Relaxed point defects in GaAs (F-43m)

Each is one defect in a periodic cell, named by the atoms that it adds and removes. Nearby atoms may have rearranged, and its site needn't be the most stable one. Unless it was free, the lattice is the bulk crystal's, which may come from another functional.

One interstitial Al atom (AlAs27Ga27, charge +3), relaxed in r2SCAN:
55
Lattice="-8.4997 0 8.4997 0 8.4997 8.4997 -8.4997 8.4997 0" pbc="T T T"
Ga -0.084 0.061 0.065
Ga -2.75 2.722 0.063
Ga -5.661 5.642 0.116
Ga -2.754 0.055 2.728
Ga -0.081 2.721 2.726
Ga -5.659 2.834 2.837
Ga -8.477 5.646 2.838
Ga -2.855 5.636 2.837
Ga -5.669 8.449 2.84
As -4.254 4.233 4.244
As -7.073 7.048 4.244
As -9.917 9.89 4.262
Ga -5.67 0.115 5.641
Ga -2.847 2.825 5.644
Ga -11.192 5.64 5.643
Ga -0.134 5.649 5.642
Ga -8.482 8.457 5.64
Ga -5.66 11.17 5.642
Ga -8.477 2.832 5.654
Ga -5.663 5.641 5.656
Ga -2.855 8.452 5.655
As -7.076 4.23 7.065
As -9.895 7.08 7.084
As -4.253 7.051 7.066
As -12.729 9.909 7.082
As -7.103 9.872 7.081
As -9.932 12.706 7.082
Ga -5.666 2.824 8.462
Ga -8.483 5.639 8.463
Ga -2.847 5.642 8.464
Ga -11.328 8.479 8.48
Ga -5.664 8.458 8.461
Ga -8.498 11.309 8.479
As -9.919 4.263 9.901
As -12.726 7.08 9.917
As -7.111 7.088 9.878
As -15.538 9.886 9.901
As -9.913 9.895 9.878
As -4.29 9.893 9.901
As -12.722 12.697 9.879
As -7.101 12.707 9.918
As -9.912 15.518 9.902
Ga -5.667 5.642 11.172
Ga -8.514 8.49 11.299
Ga -11.318 11.296 11.299
As -9.938 7.088 12.703
As -12.718 9.87 12.702
As -7.111 9.916 12.701
As -15.594 12.714 12.724
As -9.894 12.695 12.704
As -12.739 15.567 12.729
Al -14.167 14.137 14.127
As -9.916 9.892 15.52
As -12.735 12.719 15.577
As -15.589 15.569 15.58

One interstitial Al atom (AlAs27Ga27, charge +1), loosely relaxed in r2SCAN:
55
Lattice="-8.4997 0 8.4997 0 8.4997 8.4997 -8.4997 8.4997 0" pbc="T T T"
Ga -0.024 0.026 0.022
Ga -2.842 2.842 0.038
Ga -5.706 5.71 0.035
Ga -2.842 0.048 2.847
Ga -5.695 2.862 2.85
Ga -8.511 5.711 2.848
Ga -5.706 8.507 2.844
Ga -0.035 2.843 2.85
Ga -2.856 5.691 2.85
As -4.276 4.277 4.264
As -7.101 7.102 4.273
As -9.947 9.952 4.274
Ga -5.702 0.039 5.701
Ga -8.517 2.852 5.699
Ga -2.864 2.866 5.685
Ga -5.687 5.688 5.686
Ga -0.031 5.7 5.701
Ga -8.525 8.525 5.657
Ga -2.844 8.515 5.701
Ga -11.253 5.81 5.816
Ga -5.794 11.24 5.819
As -7.101 4.274 7.103
As -4.277 7.105 7.103
As -12.772 9.949 7.105
As -9.95 12.778 7.103
As -9.858 7.183 7.177
As -7.191 9.866 7.177
Ga -5.704 2.847 8.515
Ga -8.509 5.661 8.526
Ga -2.844 5.708 8.514
Ga -11.38 8.54 8.521
Ga -5.668 8.511 8.524
Ga -8.539 11.39 8.523
As -9.935 4.277 9.94
As -12.765 7.111 9.935
As -7.14 7.136 9.902
As -15.611 9.937 9.939
As -9.907 9.915 9.898
As -4.284 9.941 9.937
As -12.772 12.776 9.916
As -7.113 12.776 9.937
As -9.938 15.617 9.94
Ga -5.761 5.771 11.291
Ga -11.284 11.279 11.287
Ga -8.524 8.526 11.373
As -9.937 7.108 12.762
As -12.787 9.917 12.783
As -7.11 9.943 12.762
As -15.621 12.758 12.789
Al -12.774 12.772 12.843
As -9.926 12.794 12.785
As -12.76 15.635 12.783
As -9.937 9.94 15.608
As -12.773 12.776 15.629
As -15.61 15.614 15.606

One interstitial Al atom (AlAs27Ga27, charge -1), loosely relaxed in r2SCAN:
55
Lattice="-8.4997 0 8.4997 0 8.4997 8.4997 -8.4997 8.4997 0" pbc="T T T"
Ga -0.065 2.795 2.84
Ga -8.429 5.697 2.84
Ga -11.297 8.532 2.832
Ga -5.697 8.459 2.831
As -4.249 4.247 4.226
As -7.062 7.082 4.264
As -9.935 9.914 4.263
Ga -5.652 0.013 5.661
Ga -2.846 2.836 5.667
Ga -8.472 2.852 5.657
Ga -0.023 5.641 5.656
Ga -5.652 5.659 5.667
Ga -8.5 8.498 5.653
Ga -2.845 8.478 5.662
Ga -11.206 5.787 5.773
Ga -5.786 11.199 5.775
As -7.061 4.239 7.085
As -4.235 7.064 7.091
As -12.765 9.932 7.091
As -9.939 12.758 7.085
As -9.834 7.162 7.172
As -7.171 9.836 7.173
Ga -8.468 5.636 8.512
Ga -11.352 8.54 8.517
Ga -5.646 8.461 8.512
Ga -14.189 11.317 8.524
Ga -8.537 11.36 8.517
Ga -11.311 14.18 8.524
As -9.922 4.238 9.885
As -12.753 7.084 9.886
As -7.081 7.069 9.925
As -15.609 9.899 9.915
As -9.933 9.942 9.935
As -4.241 9.908 9.886
As -12.754 12.753 9.866
As -7.073 12.753 9.885
As -9.885 15.592 9.915
Ga -11.333 5.665 11.298
Ga -5.704 5.689 11.343
Ga -8.505 8.503 11.33
Ga -5.663 11.326 11.297
Ga -11.313 11.325 11.361
As -9.92 7.077 12.731
As -12.799 9.844 12.747
As -7.076 9.916 12.731
As -15.66 12.679 12.747
As -9.832 12.814 12.748
As -12.698 15.646 12.743
Al -12.765 12.761 12.8
As -9.902 9.908 15.544
As -15.592 15.583 15.544
As -12.748 12.746 15.556
Ga -8.497 8.495 16.981
Ga -11.321 11.315 16.969
Ga -14.173 14.177 16.969

One interstitial Al atom (AlAs27Ga27, atomic moments summing to 0.6 μB), loosely relaxed in r2SCAN:
55
Lattice="-8.4997 0 8.4997 0 8.4997 8.4997 -8.4997 8.4997 0" pbc="T T T"
Ga -0.024 0.027 0.017
Ga -2.846 2.846 0.018
Ga -5.705 5.71 0.017
Ga -5.694 2.861 2.834
Ga -2.836 0.056 2.853
Ga -0.06 2.834 2.859
Ga -8.49 5.72 2.858
Ga -5.713 8.498 2.853
As -4.275 4.277 4.255
As -7.095 7.105 4.275
As -9.953 9.948 4.276
Ga -5.69 0.041 5.693
Ga -8.511 2.868 5.692
Ga -2.866 2.865 5.684
Ga -5.683 5.689 5.685
Ga -0.038 5.685 5.691
Ga -8.524 8.526 5.659
Ga -2.857 8.512 5.695
Ga -11.244 5.816 5.81
Ga -5.804 11.235 5.812
As -7.09 4.271 7.106
As -4.268 7.097 7.109
As -12.779 9.955 7.108
As -9.957 12.781 7.105
As -9.853 7.188 7.186
As -7.194 9.862 7.186
Ga -5.706 2.844 8.53
Ga -8.497 5.664 8.532
Ga -2.84 5.707 8.531
Ga -5.671 8.497 8.53
Ga -11.377 8.553 8.528
Ga -8.55 11.388 8.53
As -9.939 4.273 9.926
As -12.771 7.115 9.922
As -7.116 7.11 9.933
As -15.62 9.933 9.941
As -9.929 9.938 9.929
As -4.278 9.939 9.923
As -12.772 12.775 9.905
As -7.111 12.782 9.924
As -9.929 15.621 9.941
Ga -11.357 5.694 11.334
Ga -5.733 5.737 11.338
Ga -11.31 11.311 11.334
Ga -8.523 8.526 11.366
As -9.942 7.107 12.76
As -12.805 9.897 12.777
As -7.106 9.947 12.76
As -15.65 12.734 12.781
Al -12.771 12.771 12.841
As -9.898 12.817 12.78
As -12.741 15.656 12.778
As -9.934 9.939 15.592
As -12.774 12.777 15.607
As -15.615 15.615 15.589

One interstitial Al atom (AlAs64Ga64, charge +2, atomic moments summing to 0.6 μB), relaxed in r2SCAN:
129
Lattice="-11.3329 0 11.3329 0 11.3329 11.3329 -11.3329 11.3329 0" pbc="T T T"
Ga -2.832 2.83 0.014
Ga -0.082 0.072 0.083
Ga -5.587 5.579 0.078
Ga -8.498 8.5 0.134
Ga -2.832 0.01 2.833
Ga -5.654 2.83 2.834
Ga -0.013 2.829 2.831
Ga -2.834 5.652 2.832
Ga -8.494 5.66 2.852
Ga -11.341 8.507 2.851
Ga -5.662 8.492 2.853
Ga -8.508 11.34 2.851
As -4.25 4.25 4.251
As -7.082 7.082 4.253
As -9.916 9.916 4.253
As -12.749 12.748 4.252
Ga -5.582 0.072 5.584
Ga -0.079 5.576 5.586
Ga -8.493 2.85 5.659
Ga -2.835 2.83 5.655
Ga -11.33 5.67 5.668
Ga -5.667 5.664 5.666
Ga -14.148 8.507 5.657
Ga -8.5 8.499 5.669
Ga -2.853 8.492 5.661
Ga -11.333 11.33 5.665
Ga -5.671 11.329 5.669
Ga -8.508 14.146 5.659
As -7.084 4.253 7.082
As -9.916 7.084 7.083
As -4.255 7.082 7.081
As -12.746 9.915 7.082
As -7.084 9.915 7.083
As -9.916 12.744 7.08
As -15.572 12.76 7.093
As -12.763 15.568 7.094
Ga -8.504 0.124 8.5
Ga -11.341 2.851 8.506
Ga -5.661 2.851 8.491
Ga -14.148 5.66 8.505
Ga -8.5 5.67 8.498
Ga -2.852 5.661 8.491
Ga -16.866 8.498 8.503
Ga -11.329 8.498 8.498
Ga -5.671 8.499 8.498
Ga -0.133 8.503 8.498
Ga -14.147 11.339 8.49
Ga -8.499 11.328 8.498
Ga -2.852 11.341 8.507
Ga -11.338 14.145 8.49
Ga -5.661 14.146 8.506
Ga -8.498 16.861 8.5
As -9.917 4.253 9.915
As -12.745 7.082 9.915
As -7.084 7.084 9.915
As -15.555 9.942 9.94
As -9.914 9.915 9.914
As -4.254 9.917 9.915
As -12.747 12.748 9.916
As -7.082 12.744 9.916
As -18.394 12.775 9.937
As -15.584 15.585 9.916
As -9.939 15.553 9.938
As -12.777 18.395 9.938
Ga -8.507 2.851 11.337
Ga -11.333 5.664 11.331
Ga -5.669 5.669 11.329
Ga -14.146 8.492 11.335
Ga -8.499 8.498 11.328
Ga -2.852 8.507 11.339
Ga -16.987 11.347 11.344
Ga -11.328 11.328 11.326
Ga -5.666 11.33 11.332
Ga -8.492 14.145 11.336
Ga -14.165 14.167 11.325
Ga -11.344 16.99 11.342
As -12.748 4.251 12.749
As -9.918 7.081 12.743
As -12.748 9.919 12.746
As -7.083 9.916 12.744
As -9.917 12.748 12.745
As -4.252 12.747 12.749
As -18.416 15.586 12.747
As -15.585 18.416 12.747
As -15.572 7.099 12.759
As -18.391 9.943 12.778
As -21.239 12.761 12.76
As -15.575 12.761 12.755
As -12.757 15.578 12.754
As -7.096 15.568 12.762
As -9.94 18.394 12.778
As -12.765 21.241 12.763
Ga -8.507 5.661 14.147
Ga -11.337 8.491 14.145
Ga -5.66 8.507 14.147
Ga -8.491 11.338 14.146
Ga -14.167 11.329 14.163
Ga -17.005 14.168 14.165
Ga -11.328 14.167 14.161
Ga -14.167 17.005 14.164
As -12.76 7.097 15.571
As -15.584 9.92 15.583
As -9.942 9.942 15.554
As -18.414 12.75 15.584
As -12.758 12.76 15.572
As -7.093 12.759 15.571
As -21.238 15.568 15.567
As -15.577 15.579 15.575
As -9.919 15.584 15.582
As -18.395 18.396 15.555
As -12.749 18.414 15.583
As -15.568 21.242 15.566
Ga -8.504 8.501 16.868
Ga -11.347 11.348 16.984
Ga -14.168 14.167 17.002
Ga -16.99 16.99 16.987
As -12.779 9.943 18.389
As -15.585 12.749 18.412
As -9.941 12.776 18.392
As -18.393 15.552 18.392
As -12.75 15.585 18.412
As -21.279 18.382 18.389
As -15.554 18.395 18.392
As -18.391 21.269 18.393
Al -19.834 19.825 19.829
As -12.761 12.761 21.24
As -15.568 15.567 21.237
As -18.387 18.383 21.279
As -21.273 21.267 21.275
